Relaxed structures from a DFT study of the reaction O-H* + HfCl4 → O-HfCl3* + HCl (first ligand exchange) on hydroxylated wurtzite ZnO(0001), with 5.6 bridging OH per nm²

They can include metastable forms and reference structures, such as a clean host or a free molecule. Learned potentials proposed many of the starting structures, and made any amorphous part.

A slab (Cl3H11HfO54Zn48), relaxed in r2SCAN+rVV10 with the first 54 atoms held:
117
Lattice="11.174 0 0 -5.587 9.677 0 0 0 27.5" pbc="T T F"
H 0.863 1.576 6
H 6.45 1.576 6
H 0.863 4.802 6
H 6.45 4.802 6
H 0.863 8.027 6
H 6.45 8.027 6
O 0.86 1.577 6.964
O 6.447 1.577 6.964
O 3.672 3.197 6.997
O 9.259 3.197 6.997
O 0.86 4.803 6.964
O 6.447 4.803 6.964
O -1.915 6.423 6.997
O 3.672 6.423 6.997
O 0.86 8.028 6.964
O 6.447 8.029 6.964
O -1.915 9.648 6.997
O 3.672 9.648 6.997
Zn 4.475 1.585 7.592
Zn 10.062 1.585 7.592
Zn 1.898 3.19 7.626
Zn 7.486 3.19 7.626
Zn -1.112 4.81 7.592
Zn 4.475 4.81 7.592
Zn -3.688 6.416 7.626
Zn 1.898 6.416 7.626
Zn -1.112 8.036 7.592
Zn 4.475 8.036 7.592
Zn -3.688 9.642 7.626
Zn 1.898 9.642 7.626
O 4.606 1.587 9.586
O 10.193 1.587 9.586
O 1.752 3.179 9.559
O 7.339 3.179 9.559
O -0.981 4.812 9.586
O 4.606 4.812 9.586
O 1.752 6.405 9.559
O 7.339 6.405 9.559
O -0.981 8.038 9.586
O 4.606 8.038 9.586
O -3.836 9.63 9.559
O 1.752 9.63 9.559
Zn 3.638 3.2 10.166
Zn 9.225 3.2 10.166
Zn -1.949 6.425 10.166
Zn 3.638 6.425 10.166
Zn -1.949 9.651 10.166
Zn 3.638 9.651 10.166
Zn 0.864 1.565 10.272
Zn 6.451 1.565 10.272
Zn 0.864 4.791 10.272
Zn 6.451 4.79 10.272
Zn 0.864 8.016 10.272
Zn 6.451 8.016 10.272
O 3.592 3.188 12.132
O 9.172 3.235 12.131
O -1.969 6.387 12.125
O 3.592 6.446 12.144
O -1.993 9.619 12.133
O 3.61 9.668 12.124
O 0.9 1.542 12.232
O 6.45 1.577 12.212
O 6.416 4.784 12.201
O 6.458 8.008 12.232
O 0.897 8.053 12.234
O 0.904 4.806 12.252
Zn 4.548 1.57 12.71
Zn 10.147 1.618 12.665
Zn 4.529 4.813 12.739
Zn -1.023 8.007 12.694
Zn 4.549 8.056 12.731
Zn -1.004 4.804 12.78
Zn 7.394 0.006 12.925
Zn 1.792 3.163 12.926
Zn 7.34 3.196 12.916
Zn 1.79 6.442 12.945
Zn 7.376 6.361 12.866
Zn -3.789 9.598 12.937
O 4.482 1.525 14.633
O 10.166 1.714 14.582
O -1.018 7.942 14.622
O -0.933 4.8 14.733
O 4.422 4.834 14.664
O 4.533 8.14 14.68
O 7.369 6.282 14.817
O 7.449 0.089 14.912
O 1.778 3.091 14.942
O 7.3 3.21 14.873
O 1.779 6.526 14.987
O -3.781 9.503 14.984
Zn 9.184 3.242 15.294
Zn 9.349 0.117 15.371
Zn 0.751 1.466 15.431
Zn 3.694 3.161 15.372
Zn -1.939 6.394 15.381
Zn 3.711 6.494 15.389
Zn 6.349 7.849 15.401
Zn 0.761 8.187 15.426
Zn -1.84 9.555 15.355
Zn 0.869 4.804 15.472
Zn 6.246 1.62 15.588
Zn 6.219 4.773 15.634
O 5.253 3.148 16.669
O 5.339 6.526 16.652
O -0.221 9.542 16.656
O 10.671 0.683 16.86
O -1.539 6.373 17.244
O -1.61 3.141 17.255
H -1.164 2.269 17.366
H 10.951 0.118 17.587
H 5.265 3.216 17.629
H 5.435 6.427 17.606
H -0.327 9.358 17.596
Cl 1.094 4.605 17.767
Hf -1.5 4.875 18.323
Cl 7.249 4.752 18.629
Cl -0.883 5.311 20.562

A slab (Cl3H11HfO54Zn48), relaxed in r2SCAN+rVV10 with the first 54 atoms held:
117
Lattice="11.174 0 0 -5.587 9.677 0 0 0 27.5" pbc="T T F"
H 0.863 1.576 6
H 6.45 1.576 6
H 0.863 4.802 6
H 6.45 4.801 6
H 0.863 8.027 6
H 6.45 8.027 6
O 0.86 1.577 6.964
O 6.447 1.577 6.964
O 3.672 3.197 6.997
O 9.259 3.197 6.997
O 0.86 4.803 6.964
O 6.447 4.803 6.964
O -1.915 6.423 6.997
O 3.672 6.423 6.997
O 0.86 8.028 6.964
O 6.447 8.029 6.964
O -1.915 9.648 6.997
O 3.672 9.649 6.997
Zn 4.475 1.585 7.592
Zn 10.062 1.585 7.592
Zn 1.898 3.19 7.625
Zn 7.486 3.19 7.625
Zn -1.112 4.81 7.592
Zn 4.475 4.81 7.592
Zn -3.689 6.416 7.625
Zn 1.899 6.416 7.625
Zn -1.112 8.036 7.592
Zn 4.475 8.036 7.592
Zn -3.689 9.642 7.625
Zn 1.898 9.642 7.625
O 4.606 1.587 9.586
O 10.193 1.587 9.586
O 1.751 3.179 9.559
O 7.339 3.179 9.559
O -0.981 4.812 9.586
O 4.606 4.812 9.586
O 1.752 6.405 9.559
O 7.339 6.405 9.559
O -0.981 8.038 9.586
O 4.606 8.038 9.586
O -3.836 9.63 9.559
O 1.751 9.63 9.559
Zn 3.638 3.2 10.166
Zn 9.225 3.2 10.166
Zn -1.949 6.425 10.166
Zn 3.638 6.425 10.166
Zn -1.949 9.651 10.166
Zn 3.638 9.651 10.166
Zn 0.864 1.565 10.272
Zn 6.451 1.565 10.272
Zn 0.864 4.791 10.272
Zn 6.451 4.79 10.272
Zn 0.864 8.016 10.272
Zn 6.451 8.016 10.272
O 3.605 3.144 12.141
O 9.202 3.23 12.129
O -1.976 6.436 12.15
O 3.59 6.393 12.125
O 3.607 9.658 12.114
O 0.892 1.582 12.217
O 6.453 1.621 12.231
O 0.895 4.774 12.232
O 6.449 4.801 12.203
O 6.432 8.048 12.201
O -1.985 9.596 12.157
O 0.875 8.027 12.261
Zn 4.547 1.534 12.749
Zn 10.158 1.601 12.679
Zn -1.006 4.829 12.747
Zn 4.55 4.776 12.704
Zn 4.534 8.02 12.695
Zn -1.027 8.017 12.831
Zn 7.385 0.007 12.854
Zn 7.397 3.233 12.918
Zn 1.791 6.382 12.925
Zn 7.342 6.431 12.858
Zn -3.821 9.636 12.927
Zn 1.803 3.167 12.966
O 10.118 1.619 14.596
O 4.511 4.723 14.629
O 4.422 8.005 14.614
O 4.561 1.41 14.707
O -0.975 4.892 14.688
O 7.41 0.102 14.845
O 7.25 6.454 14.796
O -0.967 7.982 14.833
O 7.45 3.307 14.908
O 1.788 6.372 14.938
O -3.876 9.614 14.895
O 1.856 3.124 14.965
Zn 9.324 0.003 15.303
Zn -2.063 6.363 15.333
Zn 0.929 8.086 15.319
Zn 6.376 1.712 15.434
Zn 3.76 3.089 15.367
Zn -1.828 3.248 15.354
Zn 3.706 6.348 15.352
Zn -1.998 9.564 15.411
Zn 6.196 8.003 15.537
Zn 0.67 1.546 15.586
Zn 0.767 4.699 15.609
Zn 6.272 4.85 15.569
O -0.287 3.117 16.674
O 5.378 3.076 16.666
O 5.281 6.369 16.673
O 5.286 9.608 16.69
O -2.228 6.326 17.26
O -2.144 9.184 17.42
H 5.307 2.932 17.615
H -0.352 3.308 17.615
H 5.199 6.346 17.63
Cl 0.818 9.103 17.55
H -3.094 9.154 17.589
H 5.081 9.613 17.629
Cl 0.805 5.846 17.905
Hf -1.124 7.502 18.132
Cl -1.732 7.455 20.391
